Relaxed surfaces of Ag2SnSe3 (Cc)

Miller indices refer to the conventional cell with roughly a = 6.9 Å, b = 13.2 Å, c = 6.8 Å, beta = 95.0°. A slab's termination, or an adsorbate's site, needn't be the most stable one. Unless it was free, the lattice is the bulk crystal's, which may come from another functional.

A (010) slab (8 Ag, 12 Se and 4 Sn atoms), relaxed in r2SCAN+rVV10 with the first 8 atoms held:
24
Lattice="6.8615 0 0 0.7885 6.9066 0 0 0 25.7826" pbc="T T F"
Ag 0.512 3.2 11.167
Se 3.255 1.403 11.881
Sn 4.928 5.87 11.858
Se 7.419 5.614 12.044
Se 7.025 2.16 13.738
Sn 4.534 2.416 13.925
Se 3.65 4.856 13.902
Ag 0.906 6.653 14.615
Se 3.57 2.089 7.127
Se 7.143 5.008 7.151
Sn 1.341 2.933 7.876
Ag 4.323 6.783 8.298
Ag 1.471 5.463 9.429
Se 0.258 1.309 9.469
Ag 4.659 2.161 9.674
Se 4.011 4.781 9.779
Se 3.617 1.328 16.004
Ag 5.053 5.614 16.109
Se 0.653 4.762 16.314
Ag 1.077 2.009 16.354
Ag 3.929 3.33 17.485
Sn 1.735 6.387 17.907
Se 6.749 1.554 18.631
Se 3.964 5.543 18.656

A (11-1) slab (12 Ag, 18 Se and 6 Sn atoms), relaxed in r2SCAN+rVV10 with the first 12 atoms held:
36
Lattice="7.3837 0 0 -2.8217 8.7533 0 0 0 27.7801" pbc="T T F"
Se 4.655 0.569 11.994
Ag -1.583 4.963 12.205
Ag -0.037 0.63 12.261
Se 3.232 4.58 12.756
Sn 3.663 2.18 13.646
Se 0.15 6.329 13.77
Ag 2.589 7.694 13.83
Se 1.259 1.493 14.412
Ag -0.647 4.199 14.963
Sn -1.173 7.833 15.285
Se 5.132 2.363 15.688
Se 3.958 6.816 15.786
Se 5.064 5.435 7.153
Se 6.129 0.58 7.475
Ag 0.831 1.667 8.262
Ag -0.194 5.99 8.305
Sn 4.048 7.247 8.641
Ag 5.799 3.468 8.792
Se 3.152 2.507 8.89
Se 1.752 6.517 9.757
Ag 2.539 0.392 10.28
Sn 2.006 4.072 10.513
Se -1.997 7.347 10.83
Se -0.271 3.078 11.02
Se 1.423 4.299 16.829
Ag 2.586 8.709 16.907
Ag 4.157 4.377 17.095
Se 0.026 8.288 17.557
Sn 0.522 5.912 18.557
Se -0.311 1.314 18.731
Ag 2.161 2.766 18.734
Se 5.411 5.36 19.268
Sn 5.189 2.813 19.408
Ag 3.061 8.053 19.684
Se 1.879 6.074 20.603
Se 3.4 1.796 20.702
